Relaxed point defects in CuGa5Se4 (I-4)

Each is one defect in a periodic cell, named by the atoms that it adds and removes. Nearby atoms may have rearranged, and its site needn't be the most stable one. Unless it was free, the lattice is the bulk crystal's, which may come from another functional.

One Cu vacancy (Cu5Ga30Se24, net moment 0.9 μB), relaxed in r2SCAN+rVV10:
59
Lattice="0 -9.2122 -5.7574 -9.2122 0 -5.7574 -9.2122 0 -23.0294" pbc="T T T"
Se -17.619 -6.41 -31.675
Se -14.675 -7.459 -28.851
Se -16.767 -3.668 -28.801
Ga -12.945 -6.303 -27.226
Ga -14.771 -2.983 -27.211
Se -11.953 -8.345 -25.982
Cu -13.832 -4.635 -25.997
Se -15.735 -0.91 -26.002
Ga -12.22 -3.713 -24.709
Ga -13.905 -0.04 -24.597
Ga -13.726 -9.202 -24.511
Ga -10.072 -7.508 -24.274
Se -12.924 -1.718 -23.105
Cu -9.207 -9.194 -23.045
Se -11.017 -5.419 -23.043
Ga -10.596 -0.675 -22.054
Ga -7.523 -8.426 -21.757
Ga -9.241 -4.606 -21.55
Ga -12.941 -6.211 -21.381
Ga -14.549 -2.912 -21.427
Se -10.067 -2.751 -20.198
Se -11.985 -8.295 -20.053
Se -8.401 -6.399 -20.078
Ga -6.305 -5.367 -18.933
Ga -12.126 -3.681 -18.881
Ga -8.397 -1.682 -18.531
Ga -10.083 -7.398 -18.345
Se -5.365 -7.387 -17.322
Cu -9.224 -9.211 -17.248
Se -11.018 -5.375 -17.172
Se -7.41 -3.736 -17.229
Se -12.903 -1.725 -17.23
Ga -7.417 -8.307 -16.163
Ga -10.8 -0.789 -15.915
Ga -9.145 -4.65 -15.748
Se -8.292 -6.525 -14.416
Cu -4.598 -4.576 -14.331
Se -9.996 -2.868 -14.276
Se -6.37 -0.877 -14.326
Ga -6.252 -5.548 -13.145
Ga -4.654 -9.21 -13.026
Ga -8.309 -1.775 -12.603
Ga -9.844 -7.995 -12.5
Se -5.639 -7.54 -11.541
Se -7.4 -3.821 -11.442
Ga -7.929 -8.578 -10.507
Ga -9.255 -4.565 -9.991
Ga -3.93 -6.388 -9.839
Ga -5.419 -2.876 -9.843
Se -2.84 -8.448 -8.71
Se -6.468 -0.799 -8.7
Cu -4.629 -4.61 -8.621
Ga -6.349 -5.414 -7.383
Ga -2.838 -3.99 -7.387
Ga -8.627 -1.332 -6.778
Se -3.85 -1.857 -5.873
Se -1.675 -5.619 -5.721
Ga -1.853 -0.882 -4.682
Se -0.946 -2.688 -2.927
